Relaxed structures: Cmcm NiB(010) on I-42d ZnGeAs2(100)

8 cells of NiB(010) on 1 of ZnGeAs2(100), with [001] along [010]; the film is strained by −4.0% and −4.4% in the plane and +4.3% along its normal. The learned potential PET-MAD placed the film on the substrate, for up to three pairs of terminations. DFT then relaxed up to 6 Å on each side of the interface, with the rest of the substrate held and the rest of the film rigid, and the same atoms of each slab alone.

The interface (32 As, 48 B, 16 Ge, 48 Ni and 16 Zn atoms), relaxed in r2SCAN+rVV10:
160
Lattice="5.655 0 0 0 11.166 0 0 0 48" pbc="T T F"
Ge 5.215 6.124 7.109
Zn 0.009 0.007 8.614
As 1.708 1.556 8.754
As 4.008 9.549 8.912
As 4.843 4.76 9.025
As 0.979 6.553 9.072
Ge 2.759 0.016 10.332
Zn 0.159 2.689 10.291
Zn 2.913 5.554 10.377
Ge 5.576 8.371 10.413
As 4.245 1.413 11.744
As 1.444 4.167 11.785
As 1.402 9.747 11.795
As 4.203 6.988 11.855
Zn 0 0 13.202
Ge 2.828 2.792 13.202
Ge 0 5.583 13.202
Zn 2.828 8.374 13.202
As 1.417 1.396 14.615
As 4.241 4.187 14.612
As 1.41 6.979 14.615
As 4.241 9.77 14.619
Ge 2.828 0 16.029
Zn 0 2.792 16.029
Zn 2.828 5.583 16.029
Ge 0 8.374 16.029
As 4.238 1.396 17.443
As 1.414 4.187 17.447
As 4.245 6.979 17.443
As 1.414 9.77 17.439
Zn 0 0 18.857
Ge 2.828 2.792 18.857
Ge 0 5.583 18.857
Zn 2.828 8.374 18.857
As 1.417 1.396 20.27
As 4.241 4.187 20.267
As 1.41 6.979 20.27
As 4.241 9.77 20.274
Ge 2.828 0 21.684
Zn 0 2.792 21.684
Zn 2.828 5.583 21.684
Ge 0 8.374 21.684
As 4.238 1.396 23.098
As 1.414 4.187 23.102
As 4.245 6.979 23.098
As 1.414 9.77 23.095
Zn 0.014 0.012 24.523
Ge 2.835 2.8 24.506
Ge 5.651 5.579 24.531
Zn 2.821 8.367 24.477
As 1.464 1.398 25.933
As 1.41 7.01 25.903
As 4.231 9.749 25.875
As 4.207 4.193 25.955
Zn 0.053 2.81 27.32
Ge 5.605 8.358 27.324
Ge 2.884 11.133 27.34
Zn 2.758 5.627 27.382
As 4.478 1.205 28.731
As 4.527 6.706 28.739
As 1.212 9.953 28.708
As 1.176 4.387 28.772
Zn 2.817 8.277 29.519
Ge 2.857 2.834 29.59
Ni 4.317 1.24 31.144
Ni 4.3 6.935 31.115
Ni 1.385 9.727 31.118
Ni 1.45 1.337 31.227
Ni 1.298 4.223 31.169
Ni 4.225 4.16 31.229
Ni 1.385 6.937 31.271
Ni 4.264 9.714 31.266
B 2.833 2.748 31.757
B 5.652 2.728 31.76
B 2.822 5.571 31.782
B 5.633 5.56 31.799
B 0.003 8.337 31.79
B 2.83 8.32 31.777
B 0.024 11.098 31.783
B 2.836 11.083 31.783
B 1.415 2.749 32.795
B 4.243 2.726 32.793
B 1.417 5.551 32.83
B 4.221 5.555 32.811
B 1.422 8.332 32.819
B 4.237 8.329 32.82
B 1.432 11.1 32.804
B 4.245 11.103 32.826
Ni 0.006 1.343 33.426
Ni 2.839 1.349 33.435
Ni 2.818 4.135 33.432
Ni 5.652 4.135 33.421
Ni 5.639 6.941 33.45
Ni 2.84 6.944 33.463
Ni 0.019 9.72 33.455
Ni 2.821 9.714 33.463
Ni 1.41 2.743 34.975
Ni 4.248 2.742 34.973
Ni 1.408 5.532 34.98
Ni 4.244 5.529 34.983
Ni 1.413 8.324 34.993
Ni 4.247 8.332 34.994
Ni 1.416 11.124 34.987
Ni 4.249 11.12 34.984
B 0.003 1.35 35.585
B 2.831 1.354 35.582
B 0 4.136 35.583
B 2.828 4.134 35.581
B 0.001 6.928 35.59
B 2.83 6.928 35.591
B 0.003 9.725 35.592
B 2.828 9.725 35.592
B 1.415 1.348 36.631
B 4.243 1.348 36.631
B 1.415 4.139 36.631
B 4.243 4.139 36.631
B 1.415 6.931 36.631
B 4.243 6.931 36.631
B 1.415 9.722 36.631
B 4.243 9.722 36.631
Ni 0 2.744 37.221
Ni 2.828 2.744 37.221
Ni 0 5.536 37.221
Ni 2.828 5.536 37.221
Ni 0 8.327 37.221
Ni 2.828 8.327 37.221
Ni 0 11.119 37.221
Ni 2.828 11.119 37.221
Ni 1.415 1.349 38.758
Ni 4.242 1.349 38.758
Ni 1.415 4.141 38.758
Ni 4.242 4.141 38.758
Ni 1.415 6.932 38.758
Ni 4.242 6.932 38.758
Ni 1.415 9.724 38.758
Ni 4.242 9.724 38.758
B 0.001 2.746 39.386
B 2.828 2.746 39.386
B 0.001 5.538 39.386
B 2.828 5.538 39.386
B 0.001 8.329 39.386
B 2.828 8.329 39.386
B 0.001 11.121 39.386
B 2.828 11.121 39.386
B 1.413 2.746 40.455
B 4.241 2.746 40.455
B 1.413 5.537 40.455
B 4.241 5.537 40.455
B 1.413 8.329 40.455
B 4.241 8.329 40.455
B 1.413 11.12 40.455
B 4.241 11.12 40.455
Ni 0.001 1.352 40.922
Ni 2.829 1.352 40.922
Ni 0.001 4.143 40.922
Ni 2.829 4.143 40.922
Ni 0.001 6.935 40.922
Ni 2.829 6.935 40.922
Ni 0.001 9.726 40.922
Ni 2.829 9.726 40.922

The strained slab of Cmcm NiB(010) alone (48 B and 48 Ni atoms), relaxed in r2SCAN+rVV10:
96
Lattice="5.655 0 0 0 11.166 0 0 0 23.04" pbc="T T F"
Ni 1.417 1.344 6.661
Ni 4.251 1.344 6.661
Ni 1.424 4.136 6.661
Ni 4.244 4.136 6.661
Ni 1.415 6.927 6.661
Ni 4.252 6.927 6.661
Ni 1.424 9.718 6.661
Ni 4.244 9.719 6.661
B 0.006 2.743 7.134
B 2.834 2.737 7.134
B 0.006 5.528 7.134
B 2.834 5.535 7.134
B 0.006 8.326 7.134
B 2.834 8.319 7.134
B 0.006 11.111 7.133
B 2.834 11.117 7.134
B 1.42 2.74 8.213
B 4.247 2.74 8.213
B 1.42 5.532 8.213
B 4.247 5.531 8.213
B 1.42 8.323 8.213
B 4.247 8.323 8.213
B 1.42 11.114 8.213
B 4.247 11.114 8.213
Ni 0.006 1.344 8.865
Ni 2.834 1.344 8.864
Ni 0.006 4.136 8.864
Ni 2.834 4.136 8.865
Ni 0.006 6.927 8.865
Ni 2.834 6.927 8.864
Ni 0.006 9.719 8.864
Ni 2.834 9.719 8.865
Ni 1.42 2.74 10.394
Ni 4.247 2.74 10.393
Ni 1.42 5.532 10.394
Ni 4.247 5.532 10.394
Ni 1.42 8.323 10.394
Ni 4.247 8.323 10.394
Ni 1.42 11.114 10.394
Ni 4.247 11.114 10.394
B 0.006 1.344 10.992
B 2.834 1.344 10.992
B 0.006 4.136 10.992
B 2.834 4.136 10.992
B 0.006 6.927 10.992
B 2.834 6.927 10.992
B 0.006 9.719 10.992
B 2.834 9.719 10.992
B 1.42 1.344 12.039
B 4.247 1.344 12.039
B 1.42 4.135 12.039
B 4.247 4.135 12.039
B 1.42 6.927 12.039
B 4.247 6.927 12.039
B 1.42 9.718 12.039
B 4.247 9.718 12.039
Ni 0.005 2.74 12.63
Ni 2.833 2.74 12.63
Ni 0.005 5.532 12.63
Ni 2.833 5.532 12.63
Ni 0.005 8.323 12.63
Ni 2.833 8.323 12.63
Ni 0.005 11.115 12.63
Ni 2.833 11.115 12.63
Ni 1.419 1.345 14.166
Ni 4.247 1.345 14.166
Ni 1.419 4.137 14.166
Ni 4.247 4.137 14.166
Ni 1.419 6.928 14.166
Ni 4.247 6.928 14.166
Ni 1.419 9.72 14.166
Ni 4.247 9.72 14.166
B 0.005 2.742 14.795
B 2.833 2.742 14.795
B 0.005 5.534 14.795
B 2.833 5.534 14.795
B 0.005 8.325 14.795
B 2.833 8.325 14.795
B 0.005 11.117 14.795
B 2.833 11.117 14.795
B 1.418 2.742 15.864
B 4.246 2.742 15.864
B 1.418 5.534 15.864
B 4.246 5.534 15.864
B 1.418 8.325 15.864
B 4.246 8.325 15.864
B 1.418 11.117 15.864
B 4.246 11.117 15.864
Ni 0.006 1.348 16.331
Ni 2.833 1.348 16.331
Ni 0.006 4.139 16.331
Ni 2.833 4.139 16.331
Ni 0.006 6.931 16.331
Ni 2.833 6.931 16.331
Ni 0.006 9.722 16.331
Ni 2.833 9.722 16.331

The interface (32 As, 48 B, 16 Ge, 48 Ni and 16 Zn atoms), relaxed in r2SCAN+rVV10:
160
Lattice="5.655 0 0 0 11.166 0 0 0 48" pbc="T T F"
As 1.062 0.611 7.332
As 4.942 9.987 7.435
Ge 2.905 10.941 8.829
Ge 0.466 8.264 8.905
Zn 0.352 2.243 8.988
Zn 2.192 6.415 9.183
As 1.391 4.216 10.115
As 4.122 1.42 10.192
As 4.322 7.1 10.168
As 1.526 9.775 10.462
Zn 5.608 0.058 11.631
Ge 2.806 2.842 11.631
Ge 5.593 5.573 11.597
Zn 2.9 8.329 11.724
As 1.417 1.396 13.063
As 4.241 4.187 13.06
As 1.41 6.979 13.063
As 4.241 9.77 13.067
Ge 2.828 0 14.477
Zn 0 2.792 14.477
Zn 2.828 5.583 14.477
Ge 0 8.374 14.477
As 4.238 1.396 15.891
As 1.414 4.187 15.895
As 4.245 6.979 15.891
As 1.414 9.77 15.887
Zn 0 0 17.305
Ge 2.828 2.792 17.305
Ge 0 5.583 17.305
Zn 2.828 8.374 17.305
As 1.417 1.396 18.718
As 4.241 4.187 18.715
As 1.41 6.979 18.718
As 4.241 9.77 18.722
Ge 2.828 0 20.132
Zn 0 2.792 20.132
Zn 2.828 5.583 20.132
Ge 0 8.374 20.132
As 4.238 1.396 21.546
As 1.414 4.187 21.55
As 4.245 6.979 21.546
As 1.414 9.77 21.542
Zn 0 0 22.96
Ge 2.828 2.792 22.96
Ge 0 5.583 22.96
Zn 2.828 8.374 22.96
As 1.44 1.357 24.387
As 4.239 4.179 24.363
As 1.418 6.978 24.358
As 4.291 9.741 24.374
Zn 2.796 5.571 25.749
Zn 5.556 2.705 25.761
Ge 0.087 8.393 25.813
Ge 2.903 11.132 25.788
As 1.452 4.022 27.087
As 4.248 6.992 27.125
As 4.166 1.367 27.302
As 1.573 9.742 27.294
Ge 5.629 5.394 28.363
Zn 0.295 0.249 28.593
Ge 2.098 2.066 28.557
Zn 3.421 8.593 28.757
As 3.623 4.279 29.379
As 1.147 7.304 29.475
Ni 2.582 2.673 30.898
Ni 5.441 5.577 30.936
Ni 5.266 8.471 30.932
Ni 2.425 0.024 30.965
Ni 5.433 0.034 30.989
Ni 5.26 2.766 30.981
Ni 2.492 5.673 30.969
Ni 2.63 8.441 31.025
B 1.089 1.472 31.521
B 1.126 4.099 31.535
B 3.932 9.894 31.508
B 3.937 1.294 31.551
B 3.926 4.247 31.552
B 3.963 6.996 31.604
B 1.105 7.052 31.618
B 1.103 9.788 31.559
B 2.512 1.384 32.586
B 5.345 1.419 32.601
B 2.514 4.18 32.561
B 5.361 4.186 32.565
B 2.536 7.005 32.629
B 5.352 6.996 32.61
B 2.525 9.829 32.595
B 5.345 9.8 32.586
Ni 1.091 0.031 33.249
Ni 3.951 0.01 33.24
Ni 1.112 2.79 33.225
Ni 3.917 2.798 33.204
Ni 1.111 5.571 33.213
Ni 3.938 5.584 33.209
Ni 1.113 8.415 33.213
Ni 3.946 8.421 33.225
Ni 2.526 1.409 34.765
Ni 5.341 1.422 34.77
Ni 2.526 4.197 34.762
Ni 5.345 4.194 34.76
Ni 2.525 6.991 34.759
Ni 5.353 6.99 34.758
Ni 2.521 9.792 34.771
Ni 5.351 9.784 34.776
B 1.107 0.021 35.372
B 3.937 0.015 35.377
B 1.109 2.804 35.371
B 3.933 2.808 35.364
B 1.108 5.593 35.358
B 3.937 5.593 35.363
B 1.11 8.387 35.367
B 3.936 8.391 35.364
B 2.522 0.014 36.412
B 5.35 0.014 36.412
B 2.522 2.806 36.412
B 5.35 2.806 36.412
B 2.522 5.597 36.412
B 5.35 5.597 36.412
B 2.522 8.389 36.412
B 5.35 8.389 36.412
Ni 1.107 1.411 37.003
Ni 3.935 1.411 37.003
Ni 1.107 4.202 37.003
Ni 3.935 4.202 37.003
Ni 1.107 6.994 37.003
Ni 3.935 6.994 37.003
Ni 1.107 9.785 37.003
Ni 3.935 9.785 37.003
Ni 2.522 0.016 38.539
Ni 5.349 0.016 38.539
Ni 2.522 2.807 38.539
Ni 5.349 2.807 38.539
Ni 2.522 5.599 38.539
Ni 5.349 5.599 38.539
Ni 2.522 8.39 38.539
Ni 5.349 8.39 38.539
B 1.107 1.413 39.167
B 3.935 1.413 39.167
B 1.107 4.204 39.167
B 3.935 4.204 39.167
B 1.107 6.996 39.167
B 3.935 6.996 39.167
B 1.107 9.787 39.167
B 3.935 9.787 39.167
B 2.52 1.413 40.236
B 5.348 1.413 40.236
B 2.52 4.204 40.236
B 5.348 4.204 40.236
B 2.52 6.996 40.236
B 5.348 6.996 40.236
B 2.52 9.787 40.236
B 5.348 9.787 40.236
Ni 1.108 0.018 40.704
Ni 3.935 0.018 40.704
Ni 1.108 2.81 40.704
Ni 3.935 2.81 40.704
Ni 1.108 5.601 40.704
Ni 3.935 5.601 40.704
Ni 1.108 8.393 40.704
Ni 3.935 8.393 40.704
